Relaxed structures: Fm-3m GeTe(110) on Pca21 HfO2(110)

3 cells of GeTe(110) on 2 of HfO2(110), with [1-1-2] along [1-10]; the film is strained by −0.6% and −2.2% in the plane and +1.0% along its normal. The learned potential PET-MAD placed the film on the substrate, for up to three pairs of terminations. DFT then relaxed up to 6 Å on each side of the interface, with the rest of the substrate held and the rest of the film rigid, and the same atoms of each slab alone.

The interface (33 Ge, 40 Hf, 80 O and 33 Te atoms), relaxed in r2SCAN+rVV10:
186
Lattice="0 7.2403 0 -10.0742 0 0 0 0 53.76" pbc="T T F"
O -8.86 3.314 6.734
O -3.823 3.314 6.734
O -6.673 0.472 6.766
O -1.636 0.472 6.766
O -6.254 3.242 6.91
O -1.217 3.242 6.91
Hf -5.096 1.577 7.211
Hf -0.059 1.577 7.211
Hf -10.042 4.904 7.178
Hf -5.005 4.904 7.178
O -9.226 6.813 7.257
O -4.189 6.813 7.257
O -6.809 5.319 8.069
O -1.772 5.319 8.069
Hf -7.547 3.36 8.488
Hf -2.51 3.36 8.488
Hf -7.533 7.155 8.51
Hf -2.496 7.155 8.51
O -8.802 1.675 8.836
O -3.765 1.675 8.836
O -6.259 1.631 8.945
O -1.222 1.631 8.945
O -9.323 4.509 8.938
O -4.286 4.509 8.938
O -8.816 6.786 10.311
O -3.778 6.786 10.311
O -6.851 3.944 10.358
O -1.814 3.944 10.358
O -6.296 6.698 10.452
O -1.259 6.698 10.452
Hf -10.053 1.244 10.624
Hf -5.016 1.244 10.624
Hf -5.059 5.037 10.771
Hf -0.022 5.037 10.771
O -9.371 3.073 11.22
O -4.334 3.073 11.22
O -6.862 1.577 11.664
O -1.824 1.577 11.664
Hf -7.553 6.875 12.17
Hf -2.515 6.875 12.17
Hf -7.553 3.377 12.298
Hf -2.515 3.377 12.298
O -8.813 5.201 12.444
O -3.776 5.201 12.444
O -9.38 0.687 12.519
O -4.343 0.687 12.519
O -6.295 5.086 12.554
O -1.258 5.086 12.554
O -6.862 0.195 13.995
O -1.824 0.195 13.995
O -8.813 3.036 13.959
O -3.776 3.036 13.959
O -6.295 2.921 14.069
O -1.258 2.921 14.069
Hf -10.071 4.745 14.215
Hf -5.034 4.745 14.215
Hf -10.071 1.247 14.343
Hf -5.034 1.247 14.343
O -9.38 6.545 14.849
O -4.343 6.545 14.849
O -6.862 5.05 15.281
O -1.824 5.05 15.281
Hf -7.553 3.107 15.787
Hf -2.515 3.107 15.787
Hf -7.553 6.85 15.915
Hf -2.515 6.85 15.915
O -8.813 1.434 16.061
O -3.776 1.434 16.061
O -9.38 4.16 16.136
O -4.343 4.16 16.136
O -6.295 1.319 16.171
O -1.258 1.319 16.171
O -6.862 3.668 17.612
O -1.824 3.668 17.612
O -8.813 6.509 17.576
O -3.776 6.509 17.576
O -6.295 6.394 17.687
O -1.258 6.394 17.687
Hf -10.071 0.978 17.832
Hf -5.034 0.978 17.832
Hf -10.071 4.721 17.96
Hf -5.034 4.721 17.96
O -9.382 2.772 18.453
O -4.333 2.783 18.456
O -6.867 1.278 18.891
O -1.795 1.287 18.938
Hf -7.562 6.551 19.375
Hf -2.521 6.571 19.394
Hf -7.55 3.092 19.507
Hf -2.507 3.095 19.537
O -8.816 4.888 19.685
O -3.782 4.925 19.678
O -9.4 0.371 19.766
O -4.315 0.423 19.76
O -6.3 4.806 19.789
O -1.262 4.772 19.828
O -8.79 2.663 21.168
O -3.772 2.799 21.176
O -6.82 7.09 21.17
O -6.293 2.694 21.256
O -1.814 7.091 21.255
O -1.277 2.609 21.413
Hf -5.035 4.461 21.503
Hf -0.037 0.924 21.572
Hf -5.043 1.02 21.599
Hf -10.05 4.403 21.597
O -9.312 6.261 22.082
O -4.373 6.293 22.068
O -6.76 4.774 22.721
O -1.702 4.802 22.716
Hf -7.574 2.841 22.945
Hf -7.541 6.645 23.013
O -3.66 1.154 23.107
Hf -2.638 2.892 23.052
Hf -2.639 6.57 23.061
O -8.849 1.149 23.298
O -6.38 1.072 23.296
O -9.266 3.801 23.341
O -4.215 3.974 23.35
O -1.209 0.76 23.613
Ge -9.954 1.119 24.909
Te -8.462 6.017 25.763
Ge -6.706 3.252 25.919
Te -1.745 3.445 25.929
Ge -3.141 5.708 25.925
Te -5.037 1.156 25.982
Te -5.133 4.787 27.572
Ge -6.759 7.15 27.683
Te -1.784 7.13 27.807
Ge -3.398 2.17 27.87
Te -8.402 2.413 27.908
Ge -10.028 4.674 27.896
Ge -3.255 5.941 30.05
Ge -10.036 1.037 30.139
Te -5.114 1.183 30.12
Ge -6.754 3.41 30.063
Te -1.701 3.634 30.067
Te -8.471 6.009 30.053
Te -8.454 2.387 32.122
Ge -3.417 2.387 32.122
Te -5.096 4.801 32.122
Ge -0.059 4.801 32.122
Ge -6.775 7.214 32.122
Te -1.738 7.214 32.122
Te -5.096 1.18 34.245
Ge -0.059 1.18 34.245
Ge -6.775 3.594 34.245
Te -1.738 3.594 34.245
Te -8.454 6.007 34.245
Ge -3.417 6.007 34.245
Te -8.454 2.387 36.368
Ge -3.417 2.387 36.368
Te -5.096 4.801 36.368
Ge -0.059 4.801 36.368
Ge -6.775 7.214 36.368
Te -1.738 7.214 36.368
Te -5.096 1.18 38.491
Ge -0.059 1.18 38.491
Ge -6.775 3.594 38.491
Te -1.738 3.594 38.491
Te -8.454 6.007 38.491
Ge -3.417 6.007 38.491
Te -8.454 2.387 40.614
Ge -3.417 2.387 40.614
Te -5.096 4.801 40.614
Ge -0.059 4.801 40.614
Ge -6.775 7.214 40.614
Te -1.738 7.214 40.614
Ge -0.144 1.321 42.579
Ge -6.86 3.735 42.579
Ge -3.502 6.148 42.579
Te -5.071 1.137 42.67
Te -1.714 3.55 42.67
Te -8.43 5.964 42.67
Te -8.416 2.332 44.861
Te -5.058 4.746 44.861
Te -1.7 7.159 44.861
Ge -6.81 0.005 45.11
Ge -3.452 2.419 45.11
Ge -0.094 4.832 45.11
Ge -0.138 1.299 46.719
Ge -6.854 3.713 46.719
Ge -3.496 6.126 46.719
Te -5.057 1.099 47.023
Te -1.699 3.512 47.023
Te -8.415 5.926 47.023

The strained slab of Fm-3m GeTe(110) alone (33 Ge and 33 Te atoms), relaxed in r2SCAN+rVV10:
66
Lattice="0 7.2403 0 -10.0742 0 0 0 0 34.56" pbc="T T F"
Te -5.04 1.089 6.646
Te -1.682 3.503 6.646
Te -8.398 5.916 6.646
Ge -0.123 1.306 6.936
Ge -6.839 3.719 6.936
Ge -3.481 6.133 6.936
Ge -3.433 2.399 8.536
Ge -0.075 4.812 8.536
Ge -6.791 7.226 8.536
Te -8.387 2.323 8.792
Te -5.029 4.736 8.792
Te -1.671 7.15 8.792
Te -5.056 1.131 10.97
Te -1.698 3.545 10.97
Te -8.415 5.958 10.97
Ge -0.138 1.322 11.072
Ge -6.854 3.736 11.072
Ge -3.496 6.149 11.072
Te -8.425 2.361 13.037
Ge -3.387 2.361 13.037
Te -5.067 4.775 13.037
Ge -0.029 4.775 13.037
Ge -6.746 7.188 13.037
Te -1.708 7.188 13.037
Te -5.067 1.155 15.16
Ge -0.029 1.155 15.16
Ge -6.746 3.568 15.16
Te -1.708 3.568 15.16
Te -8.425 5.982 15.16
Ge -3.387 5.982 15.16
Te -8.425 2.361 17.283
Ge -3.387 2.361 17.283
Te -5.067 4.775 17.283
Ge -0.029 4.775 17.283
Ge -6.746 7.188 17.283
Te -1.708 7.188 17.283
Te -5.067 1.155 19.406
Ge -0.029 1.155 19.406
Ge -6.746 3.568 19.406
Te -1.708 3.568 19.406
Te -8.425 5.982 19.406
Ge -3.387 5.982 19.406
Te -8.425 2.361 21.529
Ge -3.387 2.361 21.529
Te -5.067 4.775 21.529
Ge -0.029 4.775 21.529
Ge -6.746 7.188 21.529
Te -1.708 7.188 21.529
Ge -0.114 1.296 23.494
Ge -6.831 3.709 23.494
Ge -3.473 6.122 23.494
Te -5.042 1.111 23.586
Te -1.684 3.525 23.586
Te -8.4 5.938 23.586
Te -8.387 2.307 25.776
Te -5.029 4.72 25.776
Te -1.67 7.133 25.776
Ge -3.423 2.393 26.025
Ge -0.065 4.807 26.025
Ge -6.781 7.22 26.025
Ge -0.109 1.274 27.634
Ge -6.825 3.687 27.634
Ge -3.467 6.101 27.634
Te -5.028 1.073 27.938
Te -1.67 3.487 27.938
Te -8.386 5.9 27.938

The interface (33 Ge, 40 Hf, 80 O and 33 Te atoms), relaxed in r2SCAN+rVV10:
186
Lattice="0 7.2403 0 -10.0742 0 0 0 0 56" pbc="T T F"
O -7.279 5.448 7.465
O -2.242 5.448 7.465
Hf -7.733 3.586 8.231
Hf -2.696 3.586 8.231
O -6.272 1.599 8.349
O -1.235 1.599 8.349
O -8.729 1.646 8.352
O -3.692 1.646 8.352
Hf -7.48 7.216 8.399
Hf -2.443 7.216 8.399
O -9.501 4.338 8.511
O -4.464 4.338 8.511
O -6.934 4.017 9.937
O -1.897 4.017 9.937
O -8.838 6.777 9.852
O -3.801 6.777 9.852
Hf -10.068 1.331 9.975
Hf -5.031 1.331 9.975
O -6.289 6.713 10.006
O -1.252 6.713 10.006
Hf -10.07 5.002 10.292
Hf -5.033 5.002 10.292
O -9.409 3.06 10.813
O -4.372 3.06 10.813
O -6.886 1.602 11.168
O -1.849 1.602 11.168
Hf -7.582 6.926 11.751
Hf -2.545 6.926 11.751
Hf -7.568 3.368 11.881
Hf -2.531 3.368 11.881
O -8.808 5.207 12.005
O -3.771 5.207 12.005
O -9.385 0.696 12.058
O -4.348 0.696 12.058
O -6.296 5.075 12.107
O -1.259 5.075 12.107
O -8.813 3.036 13.519
O -3.776 3.036 13.519
O -6.862 0.195 13.555
O -1.824 0.195 13.555
O -6.295 2.921 13.63
O -1.258 2.921 13.63
Hf -10.071 4.745 13.775
Hf -5.034 4.745 13.775
Hf -10.071 1.247 13.903
Hf -5.034 1.247 13.903
O -9.38 6.545 14.409
O -4.343 6.545 14.409
O -6.862 5.05 14.841
O -1.824 5.05 14.841
Hf -7.553 3.107 15.348
Hf -2.515 3.107 15.348
Hf -7.553 6.85 15.475
Hf -2.515 6.85 15.475
O -8.813 1.434 15.621
O -3.776 1.434 15.621
O -6.295 1.319 15.731
O -1.258 1.319 15.731
O -9.38 4.16 15.696
O -4.343 4.16 15.696
O -8.813 6.509 17.137
O -3.776 6.509 17.137
O -6.862 3.668 17.172
O -1.824 3.668 17.172
O -6.295 6.394 17.247
O -1.258 6.394 17.247
Hf -10.071 0.978 17.392
Hf -5.034 0.978 17.392
Hf -10.071 4.721 17.52
Hf -5.034 4.721 17.52
O -9.38 2.778 18.026
O -4.343 2.778 18.026
O -6.862 1.283 18.459
O -1.824 1.283 18.459
Hf -7.553 6.581 18.965
Hf -2.515 6.581 18.965
Hf -7.553 3.083 19.093
Hf -2.515 3.083 19.093
O -8.813 4.907 19.238
O -3.776 4.907 19.238
O -9.38 0.393 19.313
O -4.343 0.393 19.313
O -6.295 4.792 19.348
O -1.258 4.792 19.348
O -8.819 2.738 20.752
O -3.773 2.745 20.759
O -6.889 7.138 20.803
O -1.827 7.144 20.808
O -6.294 2.615 20.874
O -1.258 2.618 20.857
Hf -10.073 4.448 20.99
Hf -5.053 4.457 20.993
Hf -5.063 0.916 21.116
Hf -0.001 0.936 21.126
O -4.373 6.232 21.65
O -9.425 6.24 21.67
O -6.902 4.753 22.036
O -1.835 4.731 22.071
Hf -7.537 2.816 22.618
Hf -2.538 2.835 22.565
O -3.79 1.126 22.832
Hf -7.585 6.499 22.817
Hf -2.503 6.533 22.793
O -8.817 1.12 22.873
O -9.392 3.855 22.924
O -4.367 3.857 22.911
O -6.323 1.012 23.005
O -1.297 1.11 23.037
O -1.208 6.148 24.349
O -6.821 3.416 24.356
O -6.262 6.13 24.428
O -3.792 6.237 24.388
Hf -5.007 0.543 24.481
Hf -10.045 0.604 24.528
O -2.039 3.523 24.492
O -8.826 6.187 24.46
Hf -5.145 4.409 24.637
Hf -0.052 4.395 24.656
O -9.811 2.472 25.236
O -4.401 2.361 25.267
Ge -2.677 2.565 26.046
Te -7.295 2.317 27.309
Te -3.866 4.735 27.332
Te -0.555 0.028 27.479
Ge -5.623 0.243 27.484
Ge -9.22 5.006 27.48
Ge -5.619 3.558 29.142
Te -7.211 5.943 29.129
Ge -8.934 1.332 29.286
Te -0.508 3.588 29.341
Te -3.896 1.129 29.404
Ge -2.299 6.087 29.426
Te -3.914 4.728 31.536
Ge -9.112 4.824 31.532
Te -0.554 7.144 31.548
Ge -5.619 0.118 31.554
Te -7.242 2.335 31.594
Ge -2.337 2.497 31.639
Ge -8.945 1.141 33.616
Te -3.908 1.141 33.616
Ge -5.587 3.554 33.616
Te -0.55 3.554 33.616
Te -7.266 5.968 33.616
Ge -2.229 5.968 33.616
Te -7.266 2.347 35.739
Ge -2.229 2.347 35.739
Ge -8.945 4.761 35.739
Te -3.908 4.761 35.739
Ge -5.587 7.174 35.739
Te -0.55 7.174 35.739
Ge -8.945 1.141 37.862
Te -3.908 1.141 37.862
Ge -5.587 3.554 37.862
Te -0.55 3.554 37.862
Te -7.266 5.968 37.862
Ge -2.229 5.968 37.862
Te -7.266 2.347 39.984
Ge -2.229 2.347 39.984
Ge -8.945 4.761 39.984
Te -3.908 4.761 39.984
Ge -5.587 7.174 39.984
Te -0.55 7.174 39.984
Ge -8.945 1.141 42.108
Te -3.908 1.141 42.108
Ge -5.587 3.554 42.108
Te -0.55 3.554 42.108
Te -7.266 5.968 42.108
Ge -2.229 5.968 42.108
Ge -5.672 0.075 44.072
Ge -2.314 2.488 44.072
Ge -9.03 4.902 44.072
Te -7.242 2.304 44.164
Te -3.884 4.717 44.164
Te -0.526 7.131 44.164
Te -3.87 1.086 46.355
Te -0.512 3.499 46.355
Te -7.228 5.913 46.355
Ge -8.981 1.172 46.603
Ge -5.623 3.586 46.603
Ge -2.265 5.999 46.603
Ge -5.667 0.053 48.212
Ge -2.309 2.466 48.212
Ge -9.025 4.88 48.212
Te -7.228 2.266 48.517
Te -3.87 4.679 48.517
Te -0.512 7.093 48.517
